Relaxed crystal structures

LiHS (Ama2), relaxed in PBE:
{"group": "Ama2", "cell": {"a": 6.172, "b": 5.593, "c": 5.564}, "sites": [["Li", "4a", 0, 0, 0], ["H", "4b", 0.25, 0.0678, 0.4378], ["S", "4b", 0.25, 0.2379, 0.2645]]}

NaLiS (P4/nmm), relaxed in PBE:
{"group": "P4/nmm", "origin": 2, "cell": {"a": 4.037, "c": 6.538}, "sites": [["Li", "2a", 0.75, 0.25, 0], ["Na", "2c", 0.25, 0.25, 0.6486], ["S", "2c", 0.25, 0.25, 0.2157]]}

LiHSe (Ama2), relaxed in PBE:
{"group": "Ama2", "cell": {"a": 6.451, "b": 5.923, "c": 5.881}, "sites": [["Li", "4a", 0, 0, 0], ["H", "4b", 0.25, 0.0652, 0.4402], ["Se", "4b", 0.25, 0.2408, 0.261]]}

LiHSe (P63/m), relaxed in PBE:
{"group": "P6_3/m", "cell": {"a": 9.659, "c": 4.663}, "sites": [["Li", "6h", 0.6068, 0.0065, 0.25], ["Se", "6h", 0.4157, 0.1286, 0.25], ["H", "6h", 0.2465, -0.0013, 0.25]]}

LiHSe (R-3), relaxed in PBE:
{"group": "R-3", "cell": {"a": 17.782, "c": 4.587}, "sites": [["Li", "18f", 0.3288, 0.105, 0.9278], ["Se", "18f", 0.2621, 0.209, 0.9089], ["H", "18f", 0.1744, 0.1323, 0.8739]]}

LiHSe (R-3), relaxed in PBE:
{"group": "R-3", "cell": {"a": 11.054, "c": 11.834}, "sites": [["Li", "18f", 0.2486, 0.0479, 0.0772], ["Se", "18f", 0.1904, 0.2366, 0.1484], ["H", "18f", 0.2932, 0.3756, 0.1024]]}

LiHSe (P61), relaxed in PBE:
{"group": "P6_1", "cell": {"a": 10.264, "c": 4.591}, "sites": [["Li", "6a", 0.4344, 0.8813, 0.497], ["Se", "6a", 0.471, 0.156, 0.5004], ["H", "6a", 0.3065, 0.0907, 0.4672]]}

LiYS2 (R-3m), relaxed in PBE:
{"group": "R-3m", "cell": {"a": 3.911, "c": 18.538}, "sites": [["Y", "3a", 0, 0, 0], ["Li", "3b", 0, 0, 0.5], ["S", "6c", 0, 0, 0.2499]]}
